Relaxed crystal structures

YCdPb (P-62m), relaxed in r2SCAN:
{"group": "P-62m", "cell": {"a": 7.868, "c": 4.472}, "sites": [["Y", "3f", 0.6009, 0, 0], ["Cd", "3g", 0.2553, 0, 0.5], ["Pb", "1a", 0, 0, 0], ["Pb", "2d", "1/3", "2/3", 0.5]]}

YCdPb (I4/mmm), relaxed in r2SCAN:
{"group": "I4/mmm", "cell": {"a": 4.442, "c": 16.034}, "sites": [["Y", "4e", 0, 0, 0.3415], ["Cd", "4c", 0, 0.5, 0], ["Pb", "4e", 0, 0, 0.1451]]}

YCdTlPb (Pmmm), relaxed in r2SCAN:
{"group": "Pmmm", "cell": {"a": 4.475, "b": 4.713, "c": 4.922}, "sites": [["Y", "1a", 0, 0, 0], ["Pb", "1f", 0.5, 0.5, 0], ["Tl", "1d", 0.5, 0, 0.5], ["Cd", "1g", 0, 0.5, 0.5]]}

YHgTlPb (Pmmm), relaxed in r2SCAN:
{"group": "Pmmm", "cell": {"a": 4.576, "b": 4.617, "c": 4.941}, "sites": [["Y", "1a", 0, 0, 0], ["Pb", "1f", 0.5, 0.5, 0], ["Tl", "1d", 0.5, 0, 0.5], ["Hg", "1g", 0, 0.5, 0.5]]}

YHgPb (P-62m), relaxed in r2SCAN:
{"group": "P-62m", "cell": {"a": 8.001, "c": 4.372}, "sites": [["Y", "3f", 0.6048, 0, 0], ["Hg", "3g", 0.2651, 0, 0.5], ["Pb", "1a", 0, 0, 0], ["Pb", "2d", "1/3", "2/3", 0.5]]}

YHgPb (I4/mmm), relaxed in r2SCAN:
{"group": "I4/mmm", "cell": {"a": 4.471, "c": 16.018}, "sites": [["Y", "4e", 0, 0, 0.3476], ["Hg", "4c", 0, 0.5, 0], ["Pb", "4e", 0, 0, 0.1513]]}

YHg2Pb (P4/mmm), relaxed in r2SCAN:
{"group": "P4/mmm", "cell": {"a": 4.538, "c": 4.844}, "sites": [["Y", "1a", 0, 0, 0], ["Pb", "1c", 0.5, 0.5, 0], ["Hg", "2e", 0, 0.5, 0.5]]}

Y2Hg3Pb3 (Pmmm), relaxed in r2SCAN:
{"group": "Pmmm", "cell": {"a": 4.556, "b": 4.639, "c": 9.766}, "sites": [["Y", "2q", 0, 0, 0.2482], ["Pb", "2t", 0.5, 0.5, 0.2414], ["Hg", "1b", 0.5, 0, 0], ["Hg", "1e", 0, 0.5, 0], ["Hg", "1g", 0, 0.5, 0.5], ["Pb", "1d", 0.5, 0, 0.5]]}

YAgPb2 (P4/mmm), relaxed in r2SCAN:
{"group": "P4/mmm", "cell": {"a": 4.785, "c": 4.422}, "sites": [["Y", "1a", 0, 0, 0], ["Ag", "1c", 0.5, 0.5, 0], ["Pb", "2e", 0, 0.5, 0.5]]}

YHgTlPb (P4/mmm), relaxed in r2SCAN:
{"group": "P4/mmm", "cell": {"a": 4.625, "c": 9.771}, "sites": [["Y", "2g", 0, 0, 0.246], ["Pb", "2h", 0.5, 0.5, 0.2397], ["Hg", "2f", 0, 0.5, 0], ["Tl", "2e", 0, 0.5, 0.5]]}

YHgTlPb (P42/mmc), relaxed in r2SCAN:
{"group": "P4_2/mmc", "cell": {"a": 4.578, "c": 9.979}, "sites": [["Y", "2e", 0, 0, 0.25], ["Pb", "2f", 0.5, 0.5, 0.25], ["Hg", "2c", 0, 0.5, 0], ["Tl", "2d", 0, 0.5, 0.5]]}
